Relaxed structures: amorphous Si62Sr38 oxynitride with 19% N

A learned potential made each cell by melting and quenching, and DFT then relaxed it at 0 K.

A cell of the glass, with its volume free (N12O50Si26Sr16), relaxed in r2SCAN+rVV10:
104
Lattice="11.4489 0 0 0 11.4489 0 0 0 11.4489" pbc="T T T"
N 4.119 2.675 0.064
O 1.766 4.306 0.096
O 9.831 5.922 0.405
O 5.609 10.463 0.351
Sr 2.945 0.281 0.474
Si 9.803 4.3 0.572
Si 8.246 2.039 0.713
N 6.66 1.556 0.85
O 1.099 1.85 0.786
N 8.306 3.691 0.886
Sr 10.336 10.478 0.901
O 1.471 8.377 1.032
O 7.371 6.69 1.236
O 9.481 8.293 1.2
Si 5.18 2.398 1.3
Si 1.123 3.376 1.336
Si 6.165 0.071 1.524
O 9.324 1.153 1.469
O 10.989 3.825 1.579
Si 8.978 6.825 1.605
O 4.752 0.875 2.046
Sr 3.528 5.542 2.073
O 5.38 3.564 2.413
Si 1.858 8.709 2.556
O 2.416 10.333 2.582
N 1.843 3.894 2.752
N 6.917 10.913 2.857
O 9.293 6.029 2.957
O 2.565 1.37 3.281
N 3.092 7.8 3.284
Sr 10.08 1.884 3.549
Sr 7.05 5.178 3.521
O 0.457 8.778 3.466
N 9.791 10.601 3.523
Sr 5.376 9.027 3.847
Si 2.131 2.798 3.93
Si 2.687 11.315 3.882
Si 8.17 10.756 3.962
Si 10.632 9.377 4.292
Sr 5.661 1.701 4.429
O 8.197 3.298 4.389
O 4.09 5.756 4.616
O 9.661 8.072 4.629
Sr 10.98 5.859 4.713
O 4.05 11.035 4.674
O 1.384 11.278 4.828
O 0.801 2.573 4.883
Si 3.118 7.18 4.878
O 3.332 3.151 4.952
O 7.571 9.581 4.967
O 8.174 0.532 5.138
O 7.041 7.146 5.071
O 1.674 6.764 5.427
Si 8.235 8.157 5.437
Si 4.131 4.433 5.61
O 5.565 3.787 5.803
Si 8.52 3.47 5.946
O 4.017 8.122 5.907
O 11.108 9.747 5.853
O 10.189 3.367 5.96
Si 0.714 10.944 6.258
Si 0.134 2.605 6.388
Si 7.658 0.694 6.717
O 8.099 4.848 6.656
O 6.072 0.442 6.776
N 11.307 0.924 6.778
O 7.811 2.317 6.826
O 3.304 4.893 6.913
O 10.404 6.545 6.926
O 8.484 8.312 7.035
Sr 4.09 10.439 7.196
O 1.745 10.337 7.3
O 1.058 3.496 7.382
Sr 0.928 7.897 7.413
Sr 5.911 7.421 7.482
N 8.674 0.146 8.044
Si 9.439 7.254 8.008
Si 2.23 4.562 8.104
Si 10.326 0.7 8.202
Si 7.535 5.076 8.221
Sr 5.425 2.778 8.298
O 5.905 5.221 8.295
O 10.143 2.365 8.46
O 1.542 5.885 8.697
N 8.164 6.493 8.835
O 10.385 8.001 9.121
N 2.998 3.556 9.211
N 7.74 3.726 9.201
O 5.845 9.189 9.357
O 11.096 0.157 9.476
O 6.451 0.337 9.617
Si 9.143 3.018 9.575
Si 8.071 0.167 9.681
O 3.936 11.045 9.747
Sr 0.866 2.288 9.818
Si 5.418 10.556 10.112
O 8.643 1.629 10.439
O 10.302 3.747 10.512
Sr 7.976 8.273 10.612
O 8.519 10.523 10.719
Si 3.347 4.008 10.8
Sr 0.452 6.832 10.779
Sr 6.519 5.071 11.059
O 4.124 5.381 11.185

A cell of the glass, with its volume free (N12O50Si26Sr16), relaxed in r2SCAN+rVV10:
104
Lattice="11.3778 0 0 0 11.3778 0 0 0 11.3778" pbc="T T T"
O 8.372 1.639 0.134
Si 9.458 8.419 0.104
Si 1.098 11.255 0.2
O 1.154 1.56 0.252
O 10.437 4.598 0.432
O 10.647 7.267 0.392
Si 3.751 10.91 0.833
Sr 6.771 5.719 0.907
O 2.98 3.796 1.297
Si 10.383 5.955 1.365
Si 5.232 8.793 1.434
N 0.843 10.168 1.375
Sr 6.4 1.874 1.508
Sr 10.315 2.214 1.509
O 9.584 9.398 1.484
O 3.714 0.887 1.719
N 3.723 9.452 1.665
O 6.394 9.836 2.006
O 8.99 5.857 2.152
O 5.495 7.409 2.311
O 0.301 6.039 2.374
Si 10.934 9.944 2.363
O 5.406 4.111 2.544
Si 3.826 3.893 2.686
O 0.504 2.506 3.204
N 10.585 0.016 3.308
O 8.54 1.908 3.301
O 11.293 8.576 3.287
Si 3.577 0.9 3.411
Sr 8.667 8.063 3.549
O 3.635 2.549 3.65
O 3.01 5.005 3.56
Si 6.209 10.395 3.564
Si 0.215 6.981 3.752
N 5.053 0.178 3.895
N 2.119 0.274 4.008
Si 9 0.509 3.96
Si 0.615 1.085 3.989
Si 5.646 7.38 3.995
Sr 2.782 9.233 4.067
N 7.798 10.62 4.138
O 6.913 6.518 4.372
O 5.747 8.985 4.373
Sr 8.466 4.667 4.639
O 10.328 6.414 4.567
N 1.588 6.999 4.699
O 4.247 7.009 4.678
Si 2.949 6.035 4.831
Sr 0.782 4.028 5.065
O 0.294 1.601 5.533
O 9.583 9.12 5.45
O 9.212 0.445 5.622
Si 8.554 10.27 5.811
Sr 4.825 3.185 5.916
O 3 5.082 6.141
O 7.395 3.196 6.361
Sr 5.271 10.933 6.466
O 10.197 4.421 6.664
O 3.156 9.59 6.656
Sr 11.333 8.171 6.758
Sr 1.761 0.257 6.905
O 3.839 1.366 6.868
N 7.617 10.064 7.148
Sr 9.955 1.996 7.173
O 9.576 6.989 7.661
Si 9.631 5.418 7.828
O 4.844 7.745 7.759
O 11.01 10.298 7.822
Si 7.21 3.622 7.916
Si 3.626 8.775 7.992
O 8.026 5.076 8.097
N 5.606 3.724 8.378
O 6.289 0.655 8.495
Sr 3.534 5.871 8.499
Si 7.495 10.989 8.535
Sr 7.224 7.466 8.738
O 2.355 8.07 8.722
O 1.542 1.824 8.796
O 8.167 2.724 8.918
O 4.338 9.933 9.039
N 9.005 0.264 9.13
Sr 4.142 1.566 9.187
O 10.554 5.15 9.184
Si 10.354 10.528 9.263
O 6.986 9.872 9.701
Si 0.574 1.6 10.027
Si 8.885 1.762 10.019
N 10.507 2.541 10.041
Si 5.462 4.254 9.985
O 5.685 5.849 10.073
O 9.952 9.171 10.116
O 3.782 3.916 10.185
Si 5.469 9.896 10.225
N 0.087 11.334 10.229
Si 11.018 4.157 10.337
O 1.244 4.073 10.55
O 2.626 10.922 11.019
O 6.206 3.5 11.182
O 2.748 6.096 11.193
Sr 1.846 8.208 11.19
O 5.391 8.56 11.189
O 5.108 11.166 11.227
Si 2.677 4.521 11.259
O 8.084 7.655 11.32

A cell of the glass, with its volume free (N12O50Si26Sr16), relaxed in r2SCAN+rVV10:
104
Lattice="11.4453 0 0 0 11.4453 0 0 0 11.4453" pbc="T T T"
Si 0.506 7.137 0.009
O 2.053 7.534 0
Si 4.001 4.267 0.259
O 9.757 9.928 0.434
O 2.458 1.087 0.827
O 5.272 3.529 1.077
Sr 4.32 7.957 1.073
O 7.59 4.964 1.193
Sr 5.218 0.91 1.37
O 9.659 3.031 1.44
O 11.206 7.089 1.438
Sr 8.813 7.791 1.36
O 2.998 4.701 1.521
O 6.896 10.531 1.652
Sr 10.192 0.737 2.063
Sr 0.384 4.262 2.111
Si 6.268 4.329 2.112
O 4.168 10.113 2.086
Si 8.578 3.908 2.176
Si 1.906 0.983 2.393
N 5.325 5.635 2.733
O 1.708 10.758 2.77
N 0.756 1.999 2.88
N 7.232 3.254 2.997
O 9.487 5.063 3.013
Si 3.554 5.4 2.962
O 2.979 6.915 3.047
O 6.169 8.279 2.956
Sr 0.878 8.355 3.053
Si 6.807 9.881 3.121
O 3.402 0.95 3.221
Si 3.324 10.683 3.319
O 8.415 9.499 3.402
O 9.829 7.546 3.745
Si 6.002 6.846 3.757
O 3.285 4.367 4.143
O 7.547 6.444 4.135
Si 9.136 6.12 4.21
O 9.718 0.945 4.398
N 6.309 10.813 4.398
Si 9.383 8.931 4.588
O 10.667 9.942 4.669
O 0.622 6.861 4.916
N 3.547 10.117 4.869
O 5.18 6.917 5.133
Sr 7.569 1.716 5.17
Sr 1.809 2.265 5.207
Si 10.521 0.023 5.447
Si 5.029 10.687 5.451
N 9.68 5.595 5.713
Sr 2.912 7.755 5.679
Si 11.423 5.756 5.89
Sr 4.756 4.506 6.041
O 8.858 8.51 6.009
O 0.479 0.383 6.106
O 4.976 0.828 6.082
N 0.819 4.313 6.113
O 7.188 4.293 6.057
Sr 6.845 7.601 6.743
O 9.383 11.29 6.664
Si 8.552 4.731 6.778
O 5.348 9.751 6.865
O 9.298 3.306 7.191
O 3.018 5.797 7.175
Si 1.569 5.073 7.408
N 3.562 2.689 7.521
O 0.4 6.351 7.491
Si 4.589 1.374 7.579
O 3.051 9.012 8.044
O 8.312 5.688 8.066
O 6.004 1.941 8.206
Sr 9.871 7.735 8.196
Si 4.4 9.858 8.22
Si 9.459 11.374 8.288
O 4.099 0.017 8.401
Sr 1.29 10.977 8.459
O 7.89 0.246 8.736
O 10.202 1.352 8.695
Si 9.577 2.829 8.709
O 5.622 6.842 8.8
O 7.641 8.552 8.904
Si 2.736 2.914 8.973
N 1.708 4.356 8.957
N 10.158 10.121 9.085
Si 7.053 1.515 9.359
Sr 3.19 6.827 9.37
N 1.793 1.599 9.452
O 8.097 2.797 9.477
O 10.464 3.871 9.531
Si 6.31 8.045 9.63
O 5.204 9.329 9.577
Si 0.477 4.203 10.14
Sr 6.895 5.088 10.115
O 10.991 8.066 10.47
N 3.438 3.084 10.646
Si 10.827 9.779 10.627
O 6.474 1.07 10.755
Sr 7.614 10.326 10.822
O 0.781 10.471 10.835
O 0.279 5.612 10.887
Si 2.072 2.032 11.022
O 4.583 5.581 11.003
O 6.655 7.775 11.194
O 0.85 3.158 11.373

A cell of the glass, with its volume free (N10O48Si24Sr15), relaxed in r2SCAN+rVV10:
97
Lattice="11.1377 0 0 0 11.1377 0 0 0 11.1377" pbc="T T T"
Si 3.229 8.624 0.029
O 1.875 9.656 0.026
O 0.62 0.804 0.062
O 1.69 3.311 0.251
O 9.26 6.89 0.272
Sr 0.717 5.495 0.404
Sr 4.699 1.045 0.502
N 8.065 2.448 0.459
O 7.23 5.211 0.704
O 6.904 7.969 0.794
Si 1.069 2.079 1.093
Si 7.818 6.702 1.057
Si 7.267 3.669 1.329
O 5.613 3.431 1.547
O 3.9 8.424 1.54
O 10.692 2.582 1.605
Si 9.11 2.134 1.846
O 4.743 5.809 2.066
O 2.25 6.497 2.142
Sr 0.087 10.365 2.059
N 2.087 1.348 2.223
O 9.148 0.644 2.511
O 10.92 6.717 2.462
Si 3.77 7.084 2.482
Sr 7.341 9.754 2.543
O 5.386 0.016 2.718
N 8.217 3.367 2.731
O 8.197 6.639 2.663
Si 4.935 4.305 2.829
O 3.424 3.72 2.96
Si 1.196 7.189 3.197
O 1.346 8.774 3.222
Si 9.582 7.255 3.262
O 9.531 8.845 3.262
Si 2.737 2.296 3.445
Si 5.401 0.829 4.106
N 5.993 4.327 4.078
N 3.939 7.417 4.09
O 6.758 1.681 4.237
Si 7.305 3.286 4.225
O 3.949 1.543 4.254
O 1.572 2.624 4.51
Sr 3.039 9.981 4.523
N 1.36 6.423 4.717
O 9.764 6.544 4.722
Sr 6.257 6.604 4.942
O 6.975 8.952 4.909
Sr 9.154 0.956 5.265
Si 2.888 7.009 5.34
O 5.37 10.946 5.404
O 8.304 3.283 5.464
Si 11.082 5.898 5.548
O 11.039 4.259 5.568
Si 0.91 3.007 5.917
Si 6.47 9.896 6.141
O 3.693 5.83 6.272
O 2.68 8.283 6.273
O 2.223 0.116 6.383
Sr 9.291 8.439 6.428
O 10.669 10.447 6.405
O 7.805 10.599 6.749
N 0.108 1.855 6.817
O 2.162 3.636 6.858
Si 0.749 0.199 7.047
O 7.386 6.939 6.976
N 10.8 6.448 7.073
O 5.283 2.324 7.163
Si 3.049 4.86 7.406
O 5.544 9.358 7.367
Sr 9.205 3.87 7.574
Sr 4.201 0.362 7.765
O 6.701 4.552 7.889
Si 5.599 3.353 8.305
O 2.089 5.861 8.293
Si 7.055 6.113 8.29
Sr 3.783 7.86 8.292
Si 0.419 5.93 8.43
O 4.141 4.315 8.472
N 0.785 10.993 8.742
Sr 9.359 11.013 8.724
O 8.474 2.048 8.923
Sr 1.369 2.555 9.079
O 0.031 4.507 9.084
O 8.509 6.001 9.124
O 5.885 6.723 9.214
O 8.983 8.625 9.265
O 11.073 6.977 9.644
Sr 6.578 9.135 9.734
Si 9.44 7.192 9.792
N 5.911 2.826 9.88
O 2.972 0.787 9.994
Si 7.356 1.907 10.089
O 4.257 9.415 10.205
Si 1.63 11.014 10.17
O 6.986 0.307 10.323
O 2.924 7.134 10.62
Sr 4.773 5.21 10.762

A cell of the glass, with its volume free (N12O49Si26Sr15), relaxed in r2SCAN+rVV10:
102
Lattice="11.529 0 0 0 11.529 0 0 0 11.529" pbc="T T T"
Sr 4.106 0.685 0.357
O 8.984 11.51 0.502
Si 1.281 9.799 0.876
O 11.242 10.369 0.902
Sr 6.671 3.362 1.15
Si 1.435 6.711 1.233
O 9.771 3.56 1.282
O 6.72 5.942 1.508
O 1.276 8.315 1.54
N 2.379 10.825 1.544
O 2.844 6.058 1.654
Si 10.108 11.222 1.685
O 4.582 2.399 1.957
Sr 9.22 6.024 1.983
N 0.226 5.918 2.11
O 10.666 1.143 2.204
Sr 2.064 3.784 2.235
Sr 4.726 7.352 2.169
O 4.926 10.3 2.327
Si 9.708 2.444 2.531
Sr 7.034 11.415 2.506
O 8.185 2.022 2.694
O 9.309 10.285 2.699
Si 3.385 10.415 2.804
Si 4.817 2.903 3.508
N 6.074 3.968 3.586
O 3.085 8.958 3.551
Si 0.313 6.182 3.767
O 10.314 3.123 3.882
O 3.377 3.282 4.132
O 3.206 11.492 4.09
O 8.158 5.508 4.246
O 5.756 6.704 4.172
O 5.359 1.493 4.325
O 10.338 6.624 4.32
O 1.329 7.279 4.345
O 0.598 9.93 4.336
O 0.715 4.767 4.538
Si 6.462 5.288 4.558
Si 1.753 8.836 4.575
O 7.724 11.445 4.835
Sr 9.826 9.672 4.993
Si 4.322 0.532 5.133
Si 11.14 3.695 5.237
Sr 7.649 2.511 5.283
Si 9.286 5.845 5.404
O 5.255 10.772 5.641
Sr 4.708 8.196 5.721
O 7.333 9.033 5.793
O 0.549 2.604 5.925
Si 6.881 10.621 5.872
Sr 1.221 0.287 5.956
N 2.452 9.029 6.084
N 10.045 4.565 6.211
N 6.545 4.862 6.216
O 3.596 1.2 6.396
Sr 2.903 3.841 6.363
O 8.896 7.063 6.425
O 4.057 6.042 6.58
O 9.657 11.357 6.971
Si 7.73 8.011 7.129
O 11.459 8.764 7.088
Si 5.565 5.852 7.159
Si 1.587 8.886 7.437
O 7.017 2.112 7.485
O 7.031 10.887 7.473
N 6.337 7.312 7.642
Si 8.595 10.851 8.036
N 8.796 9.057 8.129
O 1.682 10.401 8.175
Sr 5.325 0.955 8.281
Si 10.474 8.815 8.407
Sr 7.772 3.956 8.524
O 5.211 5.024 8.597
O 1.882 7.777 8.631
Sr 11.398 5.218 8.711
N 1.767 3.342 9.191
O 10.856 10.295 9.213
N 10.915 7.678 9.553
Si 0.892 10.652 9.589
O 8.357 11.354 9.586
O 1.205 0.632 10.027
O 4.342 2.288 9.973
Si 5.12 5.448 10.13
Si 0.995 7.884 10.059
Si 3.151 3.321 10.217
Si 1.069 2.245 10.311
O 9.785 4.605 10.272
O 3.811 4.732 10.75
O 6.643 4.943 10.661
N 1.415 9.46 10.695
N 8.35 2.391 10.766
Si 8.011 0.784 10.907
O 11.123 2.419 10.886
O 5.366 6.918 10.881
Sr 9.23 9.243 10.955
Si 9.723 3.248 11.117
O 1.336 6.664 11.083
O 8.158 7.272 11.381
O 6.516 0.492 11.452
O 2.234 2.586 11.508
Si 6.857 6.395 11.514

A cell of the glass, with its volume free (N12O50Si26Sr16), relaxed in r2SCAN+rVV10:
104
Lattice="11.479 0 0 0 11.479 0 0 0 11.479" pbc="T T T"
O 10.321 3.304 0.245
Si 10.659 4.941 0.447
N 5.003 5.803 0.632
N 3.387 0.536 0.684
O 4.441 3.09 0.669
N 0.815 5.247 0.658
O 7.155 8.022 0.702
Sr 0.74 7.901 0.768
O 1.581 10.073 1.02
O 7.597 0.559 1.375
Si 3.511 1.999 1.43
Si 4.293 7.201 1.404
Si 5.053 4.376 1.562
O 9.62 5.246 1.739
O 2.016 2.704 1.812
O 6.617 4.118 1.849
Si 2.606 10.979 1.85
O 10.081 7.973 1.908
O 2.816 7.172 1.979
Sr 8.602 2.765 2.084
Sr 9.382 10.277 2.173
Si 6.982 8.053 2.293
O 5.398 7.594 2.595
Si 9.632 6.638 2.688
O 3.673 10.235 2.811
O 10.242 1.191 2.902
O 4.246 4.62 2.935
Sr 1.785 5.172 3.041
O 7.953 6.826 3.001
O 1.651 0.35 3.065
O 3.781 1.767 3.099
O 7.228 9.407 3.134
Sr 5.784 0.016 3.19
Si 2.067 1.925 3.278
N 10.728 6.223 3.878
Sr 6.319 5.114 4.138
Si 9.974 0.916 4.426
O 8.212 3.562 4.417
N 1.655 2.875 4.568
O 8.356 0.932 4.719
O 6.035 2.13 4.671
O 10.43 10.854 4.731
Sr 2.396 10.026 4.857
Si 7.531 2.29 5.211
Si 11.119 7.058 5.229
O 11.467 8.682 5.332
O 10.717 1.895 5.527
O 1.059 6.364 5.749
O 3.259 7.974 5.732
O 4.613 10.94 5.786
Si 0.796 2.274 5.854
Sr 4.073 2.296 5.886
Sr 5.624 8.569 5.938
Si 10.713 9.975 6.078
O 9.72 6.945 6.185
Sr 9.327 4.406 6.347
O 1.761 1.044 6.407
Si 2.301 7.048 6.618
N 5.942 5.951 6.665
O 9.273 9.453 6.674
O 7.744 2.545 6.78
O 0.648 3.22 7.182
O 3.179 5.839 7.267
N 0.049 10.685 7.305
Si 9.183 7.982 7.364
Si 4.388 10.961 7.415
O 2.779 10.496 7.602
Si 4.685 5.382 7.737
O 1.498 7.908 7.746
O 7.537 7.966 7.722
Si 1.453 11.47 7.679
O 4.628 3.766 7.927
O 4.483 0.982 8.032
Si 6.884 6.38 8.027
O 10.855 5.168 8.16
O 5.214 9.792 8.151
N 8.29 5.631 8.447
Si 11.473 3.737 8.568
N 10.237 7.714 8.679
Sr 6.566 2.218 8.774
Si 0.477 7.913 9.004
O 1.467 0.682 9.139
O 10.24 2.783 9.057
Si 9.771 6.046 9.126
N 5.474 6.272 9.154
Sr 3.171 2.605 9.662
O 1.06 3.9 9.746
Sr 10.68 10.984 9.71
O 0.928 6.655 9.92
O 0.741 9.178 9.96
Sr 6.718 9.212 10.06
O 6.757 0.217 10.241
N 3.167 5.245 10.221
Sr 2.914 10.22 10.328
Si 9.387 2.786 10.483
O 7.91 3.362 10.489
Si 1.567 5.298 10.609
Si 4.417 6.262 10.551
N 9.896 5.74 10.707
O 9.232 1.192 10.795
O 4.206 7.881 11.241
O 8.766 10.271 11.185
Si 7.955 0.208 11.313
Sr 7.543 5.616 11.466
